Relaxed structures: I41md NbAs(001) on P42/mcm AgTaF6(001)

4 cells of NbAs(001) on 2 of AgTaF6(001), with [1-10] along [100]; the film is strained by +1.4% and +1.4% in the plane and −1.2% along its normal. The learned potential PET-MAD placed the film on the substrate, for up to three pairs of terminations. DFT then relaxed up to 6 Å on each side of the interface, with the rest of the substrate held and the rest of the film rigid, and the same atoms of each slab alone.

The interface (8 Ag, 16 As, 48 F, 16 Nb and 8 Ta atoms), relaxed in r2SCAN+rVV10:
96
Lattice="4.9509 0 0 0 9.9017 0 0 0 43.2" pbc="T T F"
F 3.444 8.215 7.347
F 1.515 1.601 7.374
F 1.556 6.421 7.444
Ag 4.938 9.872 7.386
F 3.377 3.413 7.452
Ta 2.377 2.606 8.804
Ta 2.572 7.228 8.783
F 1.014 3.895 8.88
F 3.929 5.933 8.862
F 1.297 8.677 8.945
F 3.671 1.172 8.971
F 1.346 1.55 10.043
F 3.621 8.28 10.014
F 3.324 3.495 10.181
F 1.631 6.356 10.175
Ag 4.936 4.941 11.163
Ag 4.923 9.88 11.193
F 3.435 1.516 12.156
F 1.516 3.435 12.156
F 3.435 6.466 12.156
F 1.516 8.386 12.156
F 1.121 1.121 13.495
Ta 2.475 2.475 13.495
F 3.829 3.829 13.495
F 1.121 6.072 13.495
Ta 2.475 7.426 13.495
F 3.829 8.78 13.495
F 3.435 1.516 14.835
F 1.516 3.435 14.835
F 3.435 6.466 14.835
F 1.516 8.386 14.835
Ag 0 0 15.815
Ag 0 4.951 15.815
F 1.516 1.516 16.795
F 3.435 3.435 16.795
F 1.516 6.466 16.795
F 3.435 8.386 16.795
F 3.829 1.121 18.134
Ta 2.475 2.475 18.134
F 1.121 3.829 18.134
F 3.829 6.072 18.134
Ta 2.475 7.426 18.134
F 1.121 8.78 18.134
F 1.491 1.58 19.489
F 3.443 3.404 19.488
F 1.512 6.504 19.495
F 3.468 8.321 19.483
Ag 4.941 0.006 20.364
Ag 4.939 4.97 20.511
F 3.278 1.2 21.422
F 1.708 8.786 21.415
F 1.679 3.623 21.696
F 3.29 6.35 21.708
F 4.114 3.46 22.476
F 0.853 6.529 22.469
F 1.018 1.277 22.771
Ta 2.579 2.333 22.769
Ta 2.39 7.649 22.77
F 3.955 8.701 22.768
F 3.458 1.309 24.186
Ag 0.012 4.998 24.23
F 1.514 8.679 24.184
F 2.032 3.305 24.356
F 2.935 6.681 24.359
Nb 3.811 1.181 26.394
Nb 1.198 3.849 26.393
Nb 3.774 6.14 26.395
Nb 1.162 8.807 26.394
As 1.308 1.346 27.166
As 3.693 3.682 27.193
As 1.279 6.307 27.194
As 3.664 8.643 27.166
Nb 2.486 0.044 29.141
Nb 2.486 4.995 29.147
Nb 0.018 2.515 29.154
Nb 0.003 7.474 29.155
As 0.011 0.044 30.085
As 2.491 2.516 30.101
As 0.011 4.995 30.094
As 2.482 7.473 30.101
Nb 1.248 1.282 32.044
Nb 3.724 3.757 32.044
Nb 1.248 6.233 32.044
Nb 3.724 8.708 32.044
As 3.724 1.281 32.996
As 1.249 3.756 32.996
As 3.724 6.231 32.996
As 1.249 8.707 32.996
Nb 0.01 0.042 34.99
Nb 2.486 2.517 34.99
Nb 0.01 4.993 34.99
Nb 2.486 7.468 34.99
As 2.484 0.041 35.898
As 0.009 2.516 35.898
As 2.484 4.992 35.898
As 0.009 7.467 35.898

The slab of P42/mcm AgTaF6(001) alone (8 Ag, 48 F and 8 Ta atoms), relaxed in r2SCAN+rVV10:
64
Lattice="4.9509 0 0 0 9.9017 0 0 0 30.24" pbc="T T F"
F 1.515 1.601 6.637
F 3.444 8.215 6.609
Ag 4.938 9.872 6.649
F 3.377 3.413 6.714
F 1.556 6.421 6.706
Ta 2.572 7.228 8.046
Ta 2.377 2.606 8.066
F 1.014 3.895 8.142
F 3.929 5.933 8.125
F 3.671 1.172 8.233
F 1.297 8.677 8.207
F 1.346 1.55 9.306
F 3.621 8.28 9.276
F 3.324 3.495 9.443
F 1.631 6.356 9.438
Ag 4.936 4.941 10.425
Ag 4.923 9.88 10.455
F 3.435 1.516 11.419
F 1.516 3.435 11.419
F 3.435 6.466 11.419
F 1.516 8.386 11.419
F 1.121 1.121 12.758
Ta 2.475 2.475 12.758
F 3.829 3.829 12.758
F 1.121 6.072 12.758
Ta 2.475 7.426 12.758
F 3.829 8.78 12.758
F 3.435 1.516 14.097
F 1.516 3.435 14.097
F 3.435 6.466 14.097
F 1.516 8.386 14.097
Ag 0 0 15.077
Ag 0 4.951 15.077
F 1.516 1.516 16.057
F 3.435 3.435 16.057
F 1.516 6.466 16.057
F 3.435 8.386 16.057
F 3.829 1.121 17.396
Ta 2.475 2.475 17.396
F 1.121 3.829 17.396
F 3.829 6.072 17.396
Ta 2.475 7.426 17.396
F 1.121 8.78 17.396
F 1.538 1.453 18.696
F 3.451 8.364 18.737
F 3.412 3.395 18.774
F 1.573 6.445 18.754
Ag 4.732 0.246 19.699
Ag 4.637 5.204 19.72
F 1.019 3.316 20.642
F 1.296 8.55 20.646
F 3.147 1.508 20.861
F 3.536 7.019 21.161
F 1.157 6.013 21.529
F 3.285 4.038 21.706
Ta 2.085 2.549 22.047
F 0.842 1.133 22.117
Ta 2.022 7.648 22.151
F 2.915 9.176 22.716
F 0.478 7.891 23.21
F 1.071 3.612 23.3
Ag 4.566 5.34 23.352
F 3.14 2.081 23.514
F 2.691 6.596 23.639

The strained slab of I41md NbAs(001) alone (16 As and 16 Nb atoms), relaxed in r2SCAN+rVV10:
32
Lattice="4.9509 0 0 0 9.9017 0 0 0 22.4" pbc="T T F"
Nb 3.721 1.282 6.572
Nb 1.246 3.757 6.572
Nb 3.721 6.233 6.572
Nb 1.246 8.708 6.572
As 1.246 1.282 6.92
As 3.721 3.757 6.92
As 1.246 6.233 6.92
As 3.721 8.708 6.92
Nb 2.484 0.045 9.003
Nb 0.009 2.521 9.003
Nb 2.484 4.996 9.003
Nb 0.009 7.472 9.003
As 0.009 0.045 9.987
As 2.484 2.521 9.987
As 0.009 4.996 9.987
As 2.484 7.471 9.987
Nb 1.246 1.283 11.945
Nb 3.722 3.759 11.945
Nb 1.246 6.234 11.945
Nb 3.722 8.71 11.945
As 3.722 1.282 12.898
As 1.247 3.758 12.898
As 3.722 6.233 12.898
As 1.247 8.709 12.898
Nb 0.008 0.043 14.891
Nb 2.484 2.519 14.891
Nb 0.008 4.994 14.891
Nb 2.484 7.47 14.891
As 2.482 0.043 15.799
As 0.007 2.518 15.799
As 2.482 4.993 15.799
As 0.007 7.469 15.799
